Relaxed surfaces of TiCu2As2 (P-3m1)

Miller indices refer to the conventional cell with roughly a = 3.8 Å, c = 6.2 Å. A slab's termination, or an adsorbate's site, needn't be the most stable one. Unless it was free, the lattice is the bulk crystal's, which may come from another functional.

A (01-11) slab (6 As, 6 Cu and 3 Ti atoms), relaxed in RPBE:
15
Lattice="3.9093 0 0 -1.9546 7.1814 0 0 0 22.4336" pbc="T T F"
As 0 5.63 7.611
Cu 1.955 4.358 8.198
As 1.955 1.837 8.378
Ti 0 0.045 8.536
Cu 0 3.004 9.11
Cu 0 5.59 10.088
As 1.955 6.877 10.989
Ti 1.955 1.596 11.217
As 0 3.496 11.444
Cu 1.955 4.784 12.346
Cu 0 0.188 13.324
Ti 0 3.147 13.897
As 1.955 1.355 14.055
Cu 0 6.015 14.236
As 1.955 4.744 14.823

A (01-11) slab with H added as an adsorbate (12 As, 12 Cu, 1 H and 6 Ti atoms), relaxed in RPBE with the first 16 atoms held:
31
Lattice="1.9546 7.1814 0 -7.8185 0 0 0 0 22.4336" pbc="T T F"
As -3.909 5.63 6.361
As 0 5.63 6.361
Cu -5.864 4.358 6.948
Cu -1.955 4.358 6.948
As -5.864 1.837 7.128
As -1.955 1.837 7.128
Ti -3.909 0.045 7.286
Ti 0 0.045 7.286
Cu -3.909 3.004 7.86
Cu 0 3.004 7.86
Cu -3.909 5.59 8.838
Cu 0 5.59 8.838
As -5.864 6.877 9.739
As -1.955 6.877 9.739
Ti -5.864 1.596 9.967
Ti -1.955 1.596 9.967
As 0.013 3.449 10.178
As -3.912 3.49 10.202
Cu -1.912 4.729 11.068
Cu -5.9 4.756 11.108
Cu -3.905 0.108 12.081
Cu -0.004 0.196 12.072
Ti -3.903 3.113 12.66
As -5.839 1.334 12.764
As -1.979 1.335 12.786
Ti -0.007 3.166 12.791
Cu -3.941 6.016 13.015
Cu 0.03 6.031 13.056
As -1.964 4.788 13.548
As -5.856 4.735 13.595
H 0.037 2.589 14.429

A (01-11) slab with H added as an adsorbate (12 As, 12 Cu, 1 H and 6 Ti atoms), relaxed in RPBE with the first 16 atoms held:
31
Lattice="1.9546 7.1814 0 -7.8185 0 0 0 0 22.4336" pbc="T T F"
As -3.909 5.63 6.361
As 0 5.63 6.361
Cu -5.864 4.358 6.948
Cu -1.955 4.358 6.948
As -5.864 1.837 7.128
As -1.955 1.837 7.128
Ti -3.909 0.045 7.286
Ti 0 0.045 7.286
Cu -3.909 3.004 7.86
Cu 0 3.004 7.86
Cu -3.909 5.59 8.838
Cu 0 5.59 8.838
As -5.864 6.877 9.739
As -1.955 6.877 9.739
Ti -5.864 1.596 9.967
Ti -1.955 1.596 9.967
As -3.953 3.509 10.204
As 0.06 3.524 10.215
Cu -1.953 4.761 11.036
Cu -5.821 4.834 11.313
Cu 0.033 0.306 11.975
Cu -3.968 0.077 12.121
Ti -3.734 3.041 12.623
Ti -0.22 3.077 12.644
As -1.969 1.211 12.832
As -5.864 1.41 12.829
Cu 0.114 5.871 12.839
Cu -4.041 6.034 13.081
As -1.971 4.816 13.534
As -5.781 4.341 13.807
H -5.412 5.816 14.369

A (01-11) slab (12 As, 12 Cu and 6 Ti atoms), relaxed in RPBE with the first 16 atoms held:
30
Lattice="1.9546 7.1814 0 -7.8185 0 0 0 0 22.4336" pbc="T T F"
As -3.909 5.63 6.361
As 0 5.63 6.361
Cu -5.864 4.358 6.948
Cu -1.955 4.358 6.948
As -5.864 1.837 7.128
As -1.955 1.837 7.128
Ti -3.909 0.045 7.286
Ti 0 0.045 7.286
Cu -3.909 3.004 7.86
Cu 0 3.004 7.86
Cu -3.909 5.59 8.838
Cu 0 5.59 8.838
As -5.864 6.877 9.739
As -1.955 6.877 9.739
Ti -5.864 1.596 9.967
Ti -1.955 1.596 9.967
As -3.931 3.493 10.195
As 0.023 3.501 10.194
Cu -1.954 4.753 11.048
Cu -5.863 4.814 11.143
Cu 0.004 0.247 12.048
Cu -3.915 0.124 12.104
Ti -3.889 3.137 12.646
Ti -0.027 3.164 12.651
As -5.854 1.364 12.807
As -1.966 1.351 12.802
Cu -3.97 6.017 12.995
Cu 0.058 6.026 13.003
As -1.957 4.802 13.521
As -5.866 4.686 13.625

A (01-11) slab with CO added as an adsorbate (12 As, 1 C, 12 Cu, 1 O and 6 Ti atoms), relaxed in RPBE with the first 16 atoms held:
32
Lattice="1.9546 7.1814 0 -7.8185 0 0 0 0 22.4336" pbc="T T F"
As -3.909 5.63 6.361
As 0 5.63 6.361
Cu -5.864 4.358 6.948
Cu -1.955 4.358 6.948
As -5.864 1.837 7.128
As -1.955 1.837 7.128
Ti -3.909 0.045 7.286
Ti 0 0.045 7.286
Cu -3.909 3.004 7.86
Cu 0 3.004 7.86
Cu -3.909 5.59 8.838
Cu 0 5.59 8.838
As -5.864 6.877 9.739
As -1.955 6.877 9.739
Ti -5.864 1.596 9.967
Ti -1.955 1.596 9.967
As -3.92 3.505 10.206
As 0.021 3.481 10.179
Cu -1.914 4.733 11.096
Cu -5.896 4.779 11.168
Cu -0.008 0.211 12.045
Cu -3.909 0.081 12.091
Ti -3.899 3.114 12.652
Ti -0.024 3.12 12.74
As -5.841 1.321 12.773
As -1.986 1.315 12.782
Cu -3.964 5.992 12.967
Cu 0.047 5.99 13.017
As -1.968 4.771 13.574
As -5.855 4.682 13.652
C -0.03 2.612 14.825
O -0.033 2.327 15.942

A (01-11) slab with CO added as an adsorbate (12 As, 1 C, 12 Cu, 1 O and 6 Ti atoms), relaxed in RPBE with the first 16 atoms held:
32
Lattice="1.9546 7.1814 0 -7.8185 0 0 0 0 22.4336" pbc="T T F"
As -3.909 5.63 6.361
As 0 5.63 6.361
Cu -5.864 4.358 6.948
Cu -1.955 4.358 6.948
As -5.864 1.837 7.128
As -1.955 1.837 7.128
Ti -3.909 0.045 7.286
Ti 0 0.045 7.286
Cu -3.909 3.004 7.86
Cu 0 3.004 7.86
Cu -3.909 5.59 8.838
Cu 0 5.59 8.838
As -5.864 6.877 9.739
As -1.955 6.877 9.739
Ti -5.864 1.596 9.967
Ti -1.955 1.596 9.967
As -3.906 3.462 10.181
As 0.002 3.487 10.175
Cu -5.843 4.746 10.992
Cu -1.967 4.733 10.998
Cu -3.794 0.029 12.167
Cu -0.101 0.061 12.163
Ti 0.034 3.172 12.612
As -5.855 1.334 12.692
Ti -3.944 3.177 12.651
As -1.959 1.434 12.783
Cu -3.905 6.045 13.016
As -5.904 4.828 13.44
As -1.906 4.818 13.437
Cu 0 6.315 14.008
C -0.002 6.721 15.835
O -0.018 6.99 16.952
